Relaxed structures: Pm-3m AuZn(110) on P63/mmc LiO(11-20)

3 cells of AuZn(110) on 1 of LiO(11-20), with [1-11] along [1-100]; the film is strained by −1.2% and −1.7% in the plane and +1.8% along its normal. The learned potential PET-MAD placed the film on the substrate, for up to three pairs of terminations. DFT then relaxed up to 6 Å on each side of the interface, with the rest of the substrate held and the rest of the film rigid, and the same atoms of each slab alone.

The interface (18 Au, 44 Li, 44 O and 18 Zn atoms), relaxed in r2SCAN+rVV10:
124
Lattice="5.3701 0 0 0 7.5624 0 0 0 43.2" pbc="T T F"
Li 3.24 1.89 6.919
Li 2.137 5.669 6.919
O 1.577 1.129 6.97
O 1.579 2.653 6.965
O 3.803 4.911 6.966
O 3.799 6.433 6.961
Li 5.37 0.001 7.127
Li 0.002 3.781 7.129
Li 2.681 0.004 8.435
O 4.364 1.132 8.405
O 4.367 2.649 8.406
Li 2.687 3.78 8.437
O 1.013 4.912 8.403
O 1.008 6.43 8.404
Li 0.817 1.892 8.508
Li 4.557 5.673 8.506
O 1.757 1.125 10.025
Li 3.542 1.89 10.007
O 1.758 2.655 10.024
O 3.617 4.906 10.024
Li 1.828 5.672 10.007
O 3.615 6.437 10.024
Li 5.367 0.002 10.07
Li 5.37 3.781 10.07
Li 2.685 0 11.554
O 4.475 1.121 11.554
Li 0.895 1.891 11.554
O 4.475 2.66 11.554
Li 2.685 3.781 11.554
O 0.895 4.902 11.554
Li 4.475 5.672 11.554
O 0.895 6.441 11.554
Li 0 0 13.104
O 1.79 1.121 13.104
Li 3.58 1.891 13.104
O 1.79 2.66 13.104
Li 0 3.781 13.104
O 3.58 4.902 13.104
Li 1.79 5.672 13.104
O 3.58 6.441 13.104
Li 2.685 0 14.654
O 4.475 1.121 14.654
Li 0.895 1.891 14.654
O 4.475 2.66 14.654
Li 2.685 3.781 14.654
O 0.895 4.902 14.654
Li 4.475 5.672 14.654
O 0.895 6.441 14.654
Li 0 0 16.204
O 1.79 1.121 16.204
Li 3.58 1.891 16.204
O 1.79 2.66 16.204
Li 0 3.781 16.204
O 3.58 4.902 16.204
Li 1.79 5.672 16.204
O 3.58 6.441 16.204
Li 2.685 0 17.755
O 4.475 1.121 17.755
Li 0.895 1.891 17.755
O 4.475 2.66 17.755
Li 2.685 3.781 17.755
O 0.895 4.902 17.755
Li 4.475 5.672 17.755
O 0.895 6.441 17.755
O 3.585 6.464 19.212
Li 5.352 7.514 19.235
O 1.738 1.148 19.342
Li 3.586 1.976 19.337
O 1.795 2.673 19.349
Li 5.361 3.816 19.326
Li 1.795 5.6 19.336
O 3.599 4.947 19.356
Li 2.704 7.468 20.591
O 0.861 6.506 20.746
O 4.492 2.867 20.828
Li 0.823 1.971 20.87
O 4.353 1.366 20.988
O 0.901 5.008 21.013
Li 4.398 5.674 20.958
Li 2.647 3.567 21.156
Li 5.19 7.539 22.038
O 3.456 6.812 22.161
Li 0.047 3.626 22.419
Li 1.77 6.117 22.448
Li 3.158 1.138 22.549
O 1.669 2.396 22.535
O 4.1 4.337 23.563
O 0.624 7.019 23.653
Zn 4.129 6.268 23.942
Zn 0.861 1.293 24.221
Zn 2.6 3.326 24.177
Au 3.691 1.1 25.253
Au 0.154 3.574 25.287
Au 1.855 6.109 25.351
Au 1.854 2.326 27.105
Au 3.67 4.89 27.083
Au 0.083 7.409 27.33
Zn 2.791 7.4 27.44
Zn 4.526 2.381 27.462
Zn 0.964 4.845 27.454
Zn 2.877 3.554 29.406
Zn 1.161 1.064 29.493
Zn 4.577 5.994 29.503
Au 3.83 1.01 29.689
Au 0.213 3.516 29.678
Au 1.907 6.073 29.659
Au 1.965 2.28 31.862
Zn 4.65 2.28 31.862
Zn 1.07 4.801 31.862
Au 3.755 4.801 31.862
Au 0.175 7.322 31.862
Zn 2.86 7.322 31.862
Zn 1.07 1.021 34.12
Au 3.756 1.02 34.084
Au 0.176 3.541 34.084
Zn 2.86 3.542 34.12
Au 1.966 6.062 34.084
Zn 4.65 6.062 34.12
Au 1.965 2.276 36.347
Au 3.755 4.797 36.347
Au 0.175 7.318 36.347
Zn 4.65 2.278 36.45
Zn 1.07 4.799 36.45
Zn 2.86 7.32 36.45

The strained slab of Pm-3m AuZn(110) alone (18 Au and 18 Zn atoms), relaxed in r2SCAN+rVV10:
36
Lattice="5.3701 0 0 0 7.5624 0 0 0 25.6" pbc="T T F"
Zn 0.954 1.146 7.059
Au 3.639 1.146 7.146
Au 0.063 3.669 7.146
Zn 2.748 3.668 7.059
Au 1.853 6.189 7.145
Zn 4.538 6.189 7.058
Zn 4.543 2.402 9.348
Zn 0.965 4.924 9.351
Zn 2.751 7.443 9.352
Au 1.858 2.402 9.477
Au 3.65 4.923 9.479
Au 0.066 7.443 9.479
Zn 0.973 1.135 11.689
Au 3.658 1.135 11.652
Au 0.077 3.655 11.652
Zn 2.762 3.655 11.689
Au 1.867 6.176 11.654
Zn 4.552 6.176 11.69
Au 1.881 2.385 13.921
Zn 4.566 2.385 13.921
Zn 0.986 4.906 13.921
Au 3.671 4.906 13.921
Au 0.09 7.427 13.921
Zn 2.776 7.427 13.921
Au 3.671 1.126 16.143
Au 0.091 3.647 16.143
Au 1.881 6.167 16.143
Zn 0.985 1.126 16.179
Zn 2.775 3.647 16.179
Zn 4.565 6.168 16.179
Au 1.88 2.382 18.406
Au 3.671 4.902 18.406
Au 0.09 7.423 18.406
Zn 4.566 2.384 18.509
Zn 0.985 4.904 18.509
Zn 2.775 7.425 18.509
